Relaxed structures from a DFT study of these cases:
- the reaction ZrBr* + F* + HBr(g) → ZrBr2* + HF(g) at a top Zr atom (originally bonded to already come out onto the surface, 6.4 Å from its site, and has 6 F) on fluorinated monoclinic ZrO2(-111), with 18.0 F per nm²
- the reaction ZrBr2* + 2 F* → Zr vacancy + ZrF2Br2(g) at a top Zr atom (originally bonded to already come out onto the surface, 6.4 Å from its site, and has 6 F) on fluorinated monoclinic ZrO2(-111), with 18.0 F per nm²
- the reaction Zr* + 4 F* → Zr vacancy + ZrF4(g) at a top Zr atom (originally bonded to already come out onto the surface, 6.4 Å from its site, and has 6 F) on fluorinated monoclinic ZrO2(-111), with 18.0 F per nm²
- the reaction Zr* + 4 F* + 2 HBr(g) → Zr vacancy + ZrF2Br2(g) + 2 HF(g) at a top Zr atom (originally bonded to already come out onto the surface, 6.4 Å from its site, and has 6 F) on fluorinated monoclinic ZrO2(-111), with 18.0 F per nm²
- the reaction ZrBr* + F* + SiBr4(g) → ZrBr2* + SiFBr3(g) at a top Zr atom (originally bonded to already come out onto the surface, 6.4 Å from its site, and has 6 F) on fluorinated monoclinic ZrO2(-111), with 18.0 F per nm²
- the reaction Zr* + 4 F* + 2 SiBr4(g) → Zr vacancy + ZrF2Br2(g) + 2 SiFBr3(g) at a top Zr atom (originally bonded to already come out onto the surface, 6.4 Å from its site, and has 6 F) on fluorinated monoclinic ZrO2(-111), with 18.0 F per nm²
- a top Zr atom (originally bonded to already come out onto the surface, 6.4 Å from its site, and has 6 F) carrying 1 Br (the surface has 1 F fewer) on fluorinated monoclinic ZrO2(-111), with 18.0 F per nm²
- a top Zr atom (originally bonded to already come out onto the surface, 6.4 Å from its site, and has 6 F) carrying 2 Br (the surface has 2 F fewer) on fluorinated monoclinic ZrO2(-111), with 18.0 F per nm²

They can include metastable forms and reference structures, such as a clean host or a free molecule. Learned potentials proposed many of the starting structures, and made any amorphous part.

A slab (Br2F46O48Zr36), relaxed in r2SCAN+rVV10 with the first 48 atoms held:
132
Lattice="11.9703 0 0 -4.9808 11.1149 0 0 0 30" pbc="T T F"
F 9.416 1.998 6.005
F 3.769 5.708 6.004
F -1.879 9.416 6
F 6.556 1.361 6.582
F 0.907 5.067 6.582
F 7.224 8.771 6.582
F 2.499 2.951 6.812
F 8.819 6.657 6.812
F 3.168 10.36 6.813
F -0.054 2.424 6.918
F 6.268 6.127 6.92
F 0.618 9.832 6.919
F 1.662 0.015 7.116
F 7.983 3.722 7.116
F 2.332 7.427 7.116
F 10.669 0.321 7.457
F 5.018 4.027 7.457
F -0.633 7.733 7.457
Zr 9.733 2.516 7.792
Zr 4.082 6.221 7.793
Zr -1.568 9.925 7.79
O 4.276 0.652 7.855
O -1.375 4.358 7.854
O 4.945 8.062 7.856
Zr 6.382 0.217 8.083
Zr 0.73 3.923 8.081
Zr 7.05 7.628 8.082
Zr 3.832 2.529 8.253
Zr -1.818 6.235 8.253
Zr 4.502 9.94 8.254
F 8.421 0.907 8.529
F 2.77 4.612 8.528
F -2.88 8.319 8.529
Zr 0.496 0.382 8.725
Zr 6.815 4.087 8.724
Zr 1.165 7.793 8.724
F 1.828 2.098 8.913
F 8.149 5.802 8.914
F 2.499 9.507 8.915
O 5.924 2.207 8.965
O 0.273 5.912 8.964
O 6.593 9.617 8.966
O -0.662 2.122 9.224
O 5.658 5.827 9.225
O 0.008 9.533 9.225
O 8.57 3.279 9.473
O 2.92 6.984 9.473
O -2.73 10.69 9.473
O 3.85 2.979 10.196
O -1.801 6.662 10.202
O 4.528 10.369 10.19
O 6.652 0.256 10.51
O 1 3.955 10.527
O 7.34 7.626 10.523
O 0.221 0.286 10.838
O 6.552 3.998 10.845
O 0.89 7.7 10.836
Zr 5.523 2.037 11.148
Zr -0.083 5.728 11.122
Zr 6.245 9.418 11.121
O 4.237 0.459 11.276
Zr -0.289 2.367 11.343
O -1.407 4.169 11.337
O 4.931 7.872 11.294
Zr 0.384 9.785 11.343
Zr 6.04 6.059 11.351
Zr 8.61 3.547 11.545
Zr 2.959 7.269 11.539
Zr -2.694 10.942 11.542
O 9.708 1.741 11.573
O 4.071 5.456 11.562
O -1.565 9.136 11.598
Zr 8.422 0.161 11.701
Zr 2.794 3.889 11.761
Zr -2.88 7.568 11.766
O 1.767 1.907 12.014
O 2.428 9.336 12.02
O 8.122 5.579 12.091
O 7.3 1.971 12.388
O 1.68 5.686 12.383
O -3.97 9.35 12.361
O 4.464 2.921 12.695
O -1.172 6.623 12.675
O 5.177 10.341 12.653
O -0.279 2.624 13.415
O 6.076 6.312 13.403
O 0.473 10.195 13.415
O 2.664 0.082 13.646
O 3.344 7.582 13.62
O 8.908 3.696 13.772
O 3.141 11.107 13.826
F 0.204 0.091 13.935
O 2.369 3.702 13.893
O -3.246 7.383 13.929
F 0.826 7.601 13.878
Zr 1.512 1.815 14.103
F 6.412 3.789 14.18
Zr 7.789 5.512 14.212
Zr 2.181 9.273 14.171
F 6.239 8.693 14.345
F -0.072 4.971 14.358
F 5.539 1.456 14.569
Zr 7.682 1.944 14.614
Zr -1.144 7.097 14.596
Zr 5.209 10.796 14.592
Zr 4.375 3.429 14.733
Zr 1.942 5.752 14.734
Zr -3.675 9.382 14.797
O 4.012 5.374 14.873
O -1.57 8.98 14.948
O 9.749 1.554 15.035
Zr 4.88 7.175 15.107
Zr -0.736 10.843 15.122
Zr -1.348 3.388 15.193
F 3.207 1.839 15.419
F -2.269 5.559 15.377
F 3.995 9.348 15.425
F 0.359 2.121 15.741
F 6.644 6.118 15.775
F 0.962 9.559 15.756
F 2.68 7.309 15.884
F 0.247 6.684 15.998
F 6.54 10.347 16.038
F -2.874 10.832 15.99
F 7.405 0.735 16.104
F 1.947 4.584 16.242
F 8.164 8.255 16.317
F 5.108 3.316 16.487
Br 8.078 3.597 16.662
F 4.551 0.192 16.92
F 5.068 7.603 16.937
Br -0.745 4.007 17.581

A slab (Br2F46O48Zr36), relaxed in r2SCAN+rVV10 with the first 48 atoms held:
132
Lattice="11.9703 0 0 -4.9808 11.1149 0 0 0 30" pbc="T T F"
F 9.416 1.998 6.005
F 3.769 5.708 6.004
F -1.879 9.416 6
F 6.556 1.361 6.582
F 0.907 5.067 6.582
F 7.224 8.771 6.582
F 2.499 2.951 6.812
F 8.819 6.657 6.812
F 3.168 10.36 6.813
F -0.054 2.424 6.918
F 6.268 6.127 6.92
F 0.618 9.832 6.919
F 1.662 0.015 7.116
F 7.983 3.722 7.116
F 2.332 7.427 7.116
F 10.669 0.321 7.457
F 5.018 4.027 7.457
F -0.633 7.733 7.457
Zr 9.733 2.516 7.792
Zr 4.082 6.221 7.793
Zr -1.568 9.925 7.79
O 4.276 0.652 7.855
O -1.375 4.358 7.854
O 4.945 8.062 7.856
Zr 6.382 0.217 8.083
Zr 0.73 3.923 8.081
Zr 7.05 7.628 8.082
Zr 3.832 2.529 8.253
Zr -1.818 6.235 8.253
Zr 4.502 9.94 8.254
F 8.421 0.907 8.529
F 2.77 4.612 8.528
F -2.88 8.319 8.529
Zr 0.496 0.382 8.725
Zr 6.815 4.087 8.724
Zr 1.165 7.793 8.724
F 1.828 2.098 8.913
F 8.149 5.802 8.914
F 2.499 9.507 8.915
O 5.924 2.207 8.965
O 0.273 5.912 8.964
O 6.593 9.617 8.966
O -0.662 2.122 9.224
O 5.658 5.827 9.225
O 0.008 9.533 9.225
O 8.57 3.279 9.473
O 2.92 6.984 9.473
O -2.73 10.69 9.473
O 3.843 2.994 10.224
O -1.802 6.663 10.189
O 4.531 10.386 10.188
O 6.642 0.282 10.517
O 0.995 3.899 10.502
O 7.35 7.627 10.51
O 0.234 0.294 10.839
O 6.552 3.996 10.843
O 0.883 7.714 10.824
Zr -0.055 5.71 11.094
Zr 6.231 9.411 11.12
Zr 5.511 2.054 11.175
O 4.231 0.475 11.296
Zr -0.276 2.361 11.322
O -1.399 4.158 11.337
Zr 6.047 6.058 11.336
O 4.941 7.86 11.259
Zr 0.391 9.786 11.328
Zr 8.618 3.539 11.529
Zr -2.694 10.933 11.536
O 9.719 1.742 11.572
O 4.105 5.448 11.589
Zr 2.952 7.25 11.556
O -1.568 9.134 11.585
Zr 8.416 0.172 11.708
Zr -2.868 7.565 11.739
Zr 2.786 3.912 11.819
O 2.424 9.35 11.983
O 1.776 1.908 12.079
O 8.136 5.574 12.081
O 1.702 5.663 12.205
O 7.314 1.993 12.395
O -3.979 9.34 12.352
O -1.15 6.594 12.648
O 5.152 10.328 12.653
O 4.433 2.95 12.78
O -0.267 2.65 13.419
O 6.117 6.315 13.404
O 0.447 10.148 13.396
O 2.659 0.008 13.639
O 3.488 7.732 13.599
O 8.09 0.007 13.842
O 8.964 3.714 13.784
F 0.902 7.591 13.826
F 0.171 0.08 13.918
O -3.189 7.389 13.907
Zr 1.535 1.727 14.142
O 2.28 3.669 14.104
Zr 2.195 9.251 14.127
F 6.496 3.785 14.214
Zr 7.856 5.547 14.193
F 6.237 8.696 14.344
F 0.088 5.014 14.392
F 5.59 1.378 14.487
Zr -1.022 7.125 14.535
Zr 5.169 10.739 14.603
Zr 7.686 1.947 14.674
Zr 4.429 3.394 14.821
O 3.979 5.319 14.843
Zr -3.674 9.37 14.771
O 9.765 1.537 14.967
Zr -1.302 3.363 15.043
Zr 4.875 7.107 15.019
O -1.564 8.96 14.998
Zr -0.702 10.8 15.1
F -2.134 5.562 15.325
F 3.299 1.728 15.381
Zr 1.895 5.28 15.53
F 3.915 9.36 15.498
F 0.296 2.019 15.738
F 1.011 9.545 15.746
F 6.676 5.98 15.761
F 0.305 6.781 16.05
F 2.72 7.058 15.987
F 6.507 10.352 16.045
F -2.94 10.864 15.952
F 7.411 0.784 16.174
F 8.128 8.238 16.285
F 5.509 3.085 16.386
F 2.905 3.979 16.609
Br 8.485 3.527 16.805
F 5.126 7.58 16.842
F 4.547 0.105 16.922
Br 0.006 4.286 17.339

A slab (Br2F46O48Zr36), relaxed in r2SCAN+rVV10 with the first 48 atoms held:
132
Lattice="11.9703 0 0 -4.9808 11.1149 0 0 0 30" pbc="T T F"
F 9.416 1.998 6.005
F 3.769 5.708 6.004
F -1.879 9.416 6
F 6.556 1.361 6.582
F 0.907 5.067 6.582
F 7.224 8.771 6.582
F 2.499 2.951 6.812
F 8.819 6.657 6.812
F 3.168 10.36 6.813
F -0.054 2.424 6.918
F 6.268 6.127 6.92
F 0.618 9.832 6.919
F 1.662 0.015 7.116
F 7.983 3.722 7.116
F 2.332 7.427 7.116
F 10.669 0.321 7.457
F 5.018 4.027 7.457
F -0.633 7.733 7.457
Zr 9.733 2.516 7.792
Zr 4.082 6.221 7.793
Zr -1.568 9.925 7.79
O 4.276 0.652 7.855
O -1.375 4.358 7.854
O 4.945 8.062 7.856
Zr 6.382 0.217 8.083
Zr 0.73 3.923 8.081
Zr 7.05 7.628 8.082
Zr 3.832 2.529 8.253
Zr -1.818 6.235 8.253
Zr 4.502 9.94 8.254
F 8.421 0.907 8.529
F 2.77 4.612 8.528
F -2.88 8.319 8.529
Zr 0.496 0.382 8.725
Zr 6.815 4.087 8.724
Zr 1.165 7.793 8.724
F 1.828 2.098 8.913
F 8.149 5.802 8.914
F 2.499 9.507 8.915
O 5.924 2.207 8.965
O 0.273 5.912 8.964
O 6.593 9.617 8.966
O -0.662 2.122 9.224
O 5.658 5.827 9.225
O 0.008 9.533 9.225
O 8.57 3.279 9.473
O 2.92 6.984 9.473
O -2.73 10.69 9.473
O 3.846 2.999 10.193
O -1.797 6.662 10.194
O 4.541 10.409 10.19
O 6.654 0.248 10.486
O 0.968 3.91 10.483
O 7.352 7.658 10.518
O 0.227 0.299 10.831
O 6.552 3.995 10.824
O 0.888 7.719 10.832
Zr 5.556 2.023 11.104
Zr -0.085 5.723 11.125
Zr 6.232 9.409 11.121
O 4.913 7.865 11.18
O 4.246 0.468 11.265
Zr -0.297 2.352 11.286
Zr 0.385 9.777 11.331
O -1.399 4.148 11.429
Zr 6.031 6.065 11.386
Zr 2.962 7.253 11.537
Zr -2.69 10.997 11.544
O 9.716 1.751 11.632
Zr 8.58 3.558 11.601
O -1.581 9.176 11.585
Zr 8.418 0.164 11.71
Zr 2.734 3.881 11.747
O 4.108 5.429 11.662
Zr -2.861 7.597 11.725
O 8.125 5.634 12.042
O 2.449 9.344 12.005
O 1.737 1.935 12.082
O 1.69 5.666 12.23
O 7.285 1.941 12.352
O -3.978 9.414 12.388
O 4.364 2.809 12.67
O -1.132 6.654 12.655
O 5.193 10.334 12.664
F -0.242 2.484 13.399
F 6.12 4.378 13.405
O 6.179 6.786 13.384
O 0.472 10.094 13.401
O 3.457 7.646 13.586
O 2.693 0.064 13.68
O 8.546 3.739 13.801
O 8.112 0.015 13.882
O -3.158 7.44 13.859
O 2.396 3.733 13.974
F 0.915 7.489 14.029
Zr 2.192 9.206 14.14
Zr 7.79 5.607 14.152
F 0.212 0.098 14.264
Zr 1.574 1.838 14.302
F 0.034 5.054 14.324
F 5.65 1.361 14.457
Zr 4.596 3.45 14.502
Zr -1.117 6.951 14.619
Zr -3.477 9.393 14.638
Zr 5.119 10.788 14.603
Zr 7.825 1.994 14.692
F 6.295 8.972 14.73
O 4.054 5.301 15.019
O -1.431 8.919 14.982
O 9.808 1.564 15.098
Zr 1.88 5.561 15.097
Zr 4.906 7.17 15.057
Zr -0.648 10.817 15.132
F 3.45 1.934 15.411
F -2.476 5.685 15.448
F 3.916 9.357 15.472
F 6.39 3.357 15.594
F 6.615 5.962 15.743
F 1.104 9.682 15.783
O 0.559 2.286 15.914
F 2.698 7.26 15.897
F -2.799 10.881 15.973
F 0.197 6.569 16.167
F 7.523 1.047 16.345
F 8.182 8.432 16.258
F 5.913 10.938 16.583
F 1.94 4.537 16.664
F 4.634 0.245 16.917
F 5.154 7.646 16.878
Zr 10.99 1.864 16.969
Br 9.195 3.583 17.502
Br -0.082 1.471 19.255

A slab (Br2F46O48Zr36), relaxed in r2SCAN+rVV10 with the first 48 atoms held:
132
Lattice="11.9703 0 0 -4.9808 11.1149 0 0 0 30" pbc="T T F"
F 9.416 1.998 6.005
F 3.769 5.708 6.004
F -1.879 9.416 6
F 6.556 1.361 6.582
F 0.907 5.067 6.582
F 7.224 8.771 6.582
F 2.499 2.951 6.812
F 8.819 6.657 6.812
F 3.168 10.36 6.813
F -0.054 2.424 6.918
F 6.268 6.127 6.92
F 0.618 9.832 6.919
F 1.662 0.015 7.116
F 7.983 3.722 7.116
F 2.332 7.427 7.116
F 10.669 0.321 7.457
F 5.018 4.027 7.457
F -0.633 7.733 7.457
Zr 9.733 2.516 7.792
Zr 4.082 6.221 7.793
Zr -1.568 9.925 7.79
O 4.276 0.652 7.855
O -1.375 4.358 7.854
O 4.945 8.062 7.856
Zr 6.382 0.217 8.083
Zr 0.73 3.923 8.081
Zr 7.05 7.628 8.082
Zr 3.832 2.529 8.253
Zr -1.818 6.235 8.253
Zr 4.502 9.94 8.254
F 8.421 0.907 8.529
F 2.77 4.612 8.528
F -2.88 8.319 8.529
Zr 0.496 0.382 8.725
Zr 6.815 4.087 8.724
Zr 1.165 7.793 8.724
F 1.828 2.098 8.913
F 8.149 5.802 8.914
F 2.499 9.507 8.915
O 5.924 2.207 8.965
O 0.273 5.912 8.964
O 6.593 9.617 8.966
O -0.662 2.122 9.224
O 5.658 5.827 9.225
O 0.008 9.533 9.225
O 8.57 3.279 9.473
O 2.92 6.984 9.473
O -2.73 10.69 9.473
O 3.863 2.972 10.2
O -1.813 6.675 10.209
O 4.529 10.38 10.204
O 1.015 3.948 10.528
O 6.679 0.246 10.562
O 7.332 7.63 10.571
O 0.225 0.308 10.82
O 6.554 4.005 10.825
O 0.895 7.703 10.832
Zr 5.566 2.017 11.152
Zr -0.124 5.751 11.169
Zr 6.199 9.444 11.181
O 4.241 0.455 11.262
Zr -0.263 2.367 11.272
O -1.408 4.168 11.274
O 4.906 7.849 11.283
Zr 0.396 9.775 11.332
Zr 6.063 6.062 11.362
Zr 8.612 3.571 11.483
Zr 2.968 7.238 11.506
Zr -2.688 10.987 11.528
O 9.761 1.765 11.56
O -1.569 9.164 11.618
O 4.097 5.421 11.65
Zr 8.498 0.168 11.795
Zr 2.794 3.825 11.777
Zr -2.854 7.562 11.819
O 2.478 9.277 12.033
O 1.753 1.9 12.075
O 8.094 5.592 12.134
O -3.97 9.42 12.331
O 7.371 2.015 12.375
O 1.671 5.684 12.376
O 4.446 2.785 12.693
O -1.16 6.616 12.715
O 5.171 10.278 12.742
F -0.107 2.946 13.306
O 6.109 6.564 13.418
O 0.509 10.195 13.363
F 8.942 3.795 13.606
O 3.28 7.418 13.7
O 2.629 0.069 13.792
O 8.073 0.017 13.867
O 2.517 3.785 13.929
O -3.27 7.471 13.978
O 6.413 3.96 14.079
Zr 2.204 9.305 14.121
F 0.83 7.625 14.164
O 0.163 0.224 14.333
Zr 1.389 1.833 14.298
F 9.869 1.792 14.337
Zr 7.765 5.462 14.312
Zr -3.532 9.541 14.524
Zr 7.656 2.116 14.619
Zr 2.069 5.727 14.56
Zr 4.594 3.388 14.668
F 0.103 5.311 14.709
Zr -1.214 7.094 14.791
F 6.35 8.898 14.768
O 5.741 1.554 14.909
Zr 4.99 7.246 14.942
O -1.51 9.085 14.879
Zr 5.184 11.004 14.875
O 4.159 5.408 15.124
Zr -0.567 10.98 15.054
F 3.995 9.208 15.346
F 3.256 1.8 15.364
F -2.478 5.624 15.474
F 6.753 6.354 15.841
F 1.19 9.916 15.773
F 0.663 2.461 15.925
F 8.003 3.653 15.879
F 8.444 0.924 16.081
F 2.484 7.133 16.104
F 2.078 4.732 16.419
F -3.675 9.722 16.403
F -0.406 7.146 16.516
F 5.739 10.758 16.658
F -0.954 10.947 16.899
F 4.759 7.264 17.027
Br 4.807 3.455 17.428
Zr 3.431 5.803 17.713
Br 1.466 6.34 19.118
F 4.537 5.825 19.235

A slab (Br2F46O48Zr36), relaxed in r2SCAN+rVV10 with the first 48 atoms held:
132
Lattice="11.9703 0 0 -4.9808 11.1149 0 0 0 30" pbc="T T F"
F 9.416 1.998 6.005
F 3.769 5.708 6.004
F -1.879 9.416 6
F 6.556 1.361 6.582
F 0.907 5.067 6.582
F 7.224 8.771 6.582
F 2.499 2.951 6.812
F 8.819 6.657 6.812
F 3.168 10.36 6.813
F -0.054 2.424 6.918
F 6.268 6.127 6.92
F 0.618 9.832 6.919
F 1.662 0.015 7.116
F 7.983 3.722 7.116
F 2.332 7.427 7.116
F 10.669 0.321 7.457
F 5.018 4.027 7.457
F -0.633 7.733 7.457
Zr 9.733 2.516 7.792
Zr 4.082 6.221 7.793
Zr -1.568 9.925 7.79
O 4.276 0.652 7.855
O -1.375 4.358 7.854
O 4.945 8.062 7.856
Zr 6.382 0.217 8.083
Zr 0.73 3.923 8.081
Zr 7.05 7.628 8.082
Zr 3.832 2.529 8.253
Zr -1.818 6.235 8.253
Zr 4.502 9.94 8.254
F 8.421 0.907 8.529
F 2.77 4.612 8.528
F -2.88 8.319 8.529
Zr 0.496 0.382 8.725
Zr 6.815 4.087 8.724
Zr 1.165 7.793 8.724
F 1.828 2.098 8.913
F 8.149 5.802 8.914
F 2.499 9.507 8.915
O 5.924 2.207 8.965
O 0.273 5.912 8.964
O 6.593 9.617 8.966
O -0.662 2.122 9.224
O 5.658 5.827 9.225
O 0.008 9.533 9.225
O 8.57 3.279 9.473
O 2.92 6.984 9.473
O -2.73 10.69 9.473
O 3.852 2.968 10.195
O -1.814 6.657 10.212
O 4.534 10.385 10.2
O 6.679 0.239 10.537
O 1 3.951 10.531
O 7.348 7.635 10.591
O 0.226 0.302 10.829
O 6.55 4.002 10.826
O 0.898 7.712 10.836
Zr 5.555 2.015 11.131
O 4.242 0.462 11.243
Zr -0.133 5.752 11.159
Zr 6.238 9.438 11.173
Zr -0.265 2.36 11.282
O -1.406 4.147 11.326
O 4.911 7.871 11.258
Zr 0.385 9.786 11.338
Zr 6.043 6.073 11.377
Zr 8.61 3.554 11.491
Zr 2.978 7.27 11.501
O 9.751 1.752 11.62
O 4.071 5.44 11.617
O -1.564 9.153 11.59
Zr -2.69 10.982 11.557
Zr 8.481 0.146 11.77
Zr 2.79 3.83 11.768
Zr -2.838 7.576 11.831
O 1.728 1.924 12.079
O 8.097 5.561 12.114
O 2.453 9.306 12.062
O 7.349 1.991 12.35
O 1.668 5.692 12.356
O -3.959 9.416 12.388
O 4.484 2.865 12.67
O -1.156 6.563 12.728
O 5.188 10.299 12.704
F -0.238 2.706 13.381
O 6.046 6.486 13.422
O 0.479 10.228 13.385
O 2.705 0.097 13.66
F 8.888 3.697 13.695
O 3.266 7.437 13.658
O 8.116 0.02 13.892
O 2.455 3.76 13.917
O -3.255 7.437 13.926
F 0.772 7.616 14.106
Zr 7.697 5.539 14.212
Zr 2.145 9.272 14.156
Zr 1.429 1.776 14.304
O 6.507 3.87 14.261
O 0.204 0.147 14.416
Zr 2.113 5.778 14.441
Zr 7.594 2.025 14.557
Zr 4.583 3.37 14.659
F 6.253 8.841 14.668
Zr -3.529 9.487 14.67
O 5.695 1.45 14.767
Zr -1.25 7.016 14.823
O -1.47 9.015 14.799
Zr 5.236 10.863 14.778
F 9.717 1.709 14.925
F 0.189 5.312 14.862
O 4.067 5.318 15.085
Zr -0.671 10.924 15.083
Zr 4.885 7.181 15.216
F 3.916 9.217 15.347
F 3.291 1.838 15.357
F 9.397 5.525 15.447
F 6.679 6.208 15.844
F 1.01 9.766 15.788
F 0.814 2.568 15.921
F 2.474 7.098 15.947
F -2.601 10.833 16.066
F 7.687 0.706 16.291
F -3.78 8.533 16.305
F 7.629 3.027 16.418
F -0.527 7.14 16.578
F 5.64 10.674 16.62
F 5.008 3.137 16.692
F 4.776 0.531 17.052
F 4.919 7.516 17.061
Zr 6.386 1.734 17.629
Br 2.059 11.036 19.211
Br 6.443 3.469 19.414

A slab (Br2F46O48Zr36), relaxed in r2SCAN+rVV10 with the first 48 atoms held:
132
Lattice="11.9703 0 0 -4.9808 11.1149 0 0 0 30" pbc="T T F"
F 9.416 1.998 6.005
F 3.769 5.708 6.004
F -1.879 9.416 6
F 6.556 1.361 6.582
F 0.907 5.067 6.582
F 7.224 8.771 6.582
F 2.499 2.951 6.812
F 8.819 6.657 6.812
F 3.168 10.36 6.813
F -0.054 2.424 6.918
F 6.268 6.127 6.92
F 0.618 9.832 6.919
F 1.662 0.015 7.116
F 7.983 3.722 7.116
F 2.332 7.427 7.116
F 10.669 0.321 7.457
F 5.018 4.027 7.457
F -0.633 7.733 7.457
Zr 9.733 2.516 7.792
Zr 4.082 6.221 7.793
Zr -1.568 9.925 7.79
O 4.276 0.652 7.855
O -1.375 4.358 7.854
O 4.945 8.062 7.856
Zr 6.382 0.217 8.083
Zr 0.73 3.923 8.081
Zr 7.05 7.628 8.082
Zr 3.832 2.529 8.253
Zr -1.818 6.235 8.253
Zr 4.502 9.94 8.254
F 8.421 0.907 8.529
F 2.77 4.612 8.528
F -2.88 8.319 8.529
Zr 0.496 0.382 8.725
Zr 6.815 4.087 8.724
Zr 1.165 7.793 8.724
F 1.828 2.098 8.913
F 8.149 5.802 8.914
F 2.499 9.507 8.915
O 5.924 2.207 8.965
O 0.273 5.912 8.964
O 6.593 9.617 8.966
O -0.662 2.122 9.224
O 5.658 5.827 9.225
O 0.008 9.533 9.225
O 8.57 3.279 9.473
O 2.92 6.984 9.473
O -2.73 10.69 9.473
O 3.827 2.943 10.207
O -1.818 6.653 10.202
O 4.528 10.383 10.205
O 6.654 0.233 10.504
O 0.975 3.878 10.505
O 7.351 7.654 10.54
O 0.239 0.301 10.834
O 6.553 3.997 10.83
O 0.876 7.728 10.83
Zr 5.555 2.014 11.087
Zr -0.088 5.716 11.123
Zr 6.223 9.421 11.135
O 4.243 0.472 11.324
Zr -0.29 2.343 11.289
Zr 6.026 6.061 11.333
O 4.943 7.861 11.275
O -1.393 4.136 11.378
Zr 0.385 9.773 11.358
O 4.08 5.427 11.534
Zr 2.944 7.229 11.537
Zr -2.68 10.964 11.542
O 9.718 1.736 11.603
Zr 8.607 3.559 11.56
O -1.583 9.148 11.597
Zr 8.431 0.146 11.763
Zr 2.756 3.906 11.797
Zr -2.872 7.561 11.783
O 2.443 9.33 12.035
O 8.064 5.619 12.089
O 1.757 1.894 12.156
O 1.685 5.673 12.153
O 7.287 1.945 12.336
O -3.983 9.399 12.4
O 4.574 2.996 12.666
O -1.188 6.592 12.677
O 5.198 10.343 12.694
F -0.276 2.498 13.411
O 5.923 6.183 13.446
O 0.47 10.139 13.428
O 3.477 7.58 13.572
O 8.746 3.696 13.686
O -2.295 11.092 13.692
O 2.462 3.733 13.936
O -3.255 7.405 13.931
O 8.132 0.028 13.954
F 0.812 7.585 14.021
Zr 2.187 9.158 14.142
Zr 7.738 5.447 14.209
Zr 1.475 1.714 14.261
F 0.103 5.059 14.315
O 0.217 0.099 14.498
Zr 7.778 2.098 14.54
F 6.214 8.745 14.505
F 5.658 1.375 14.612
Zr 4.577 3.341 14.579
Zr -1.122 6.87 14.647
Zr -3.525 9.432 14.606
Zr 5.231 10.737 14.681
O 6.513 3.778 14.778
F 9.831 1.593 15.008
O -1.487 8.828 15.046
Zr 4.773 6.993 15.056
Zr -0.656 10.724 15.191
F 3.375 1.83 15.376
O 4.014 5.125 15.352
F 3.893 9.238 15.41
Zr 1.799 5.126 15.545
F -2.488 5.57 15.489
F 0.962 2.97 15.77
F 6.709 6.253 15.791
F 2.618 7.051 15.842
F 1.119 9.638 15.81
F -2.663 10.781 16.036
F 0.16 6.406 16.244
F 7.635 1.791 16.412
F 7.815 8.743 16.411
F 5.744 10.401 16.647
F 4.736 0.286 16.914
F 5.16 7.764 16.91
F 2.072 4.632 17.324
Zr 6.481 8.997 18.181
Br -4.038 10.815 19.091
Br 7.495 6.938 19.178
F 4.931 9.269 19.204
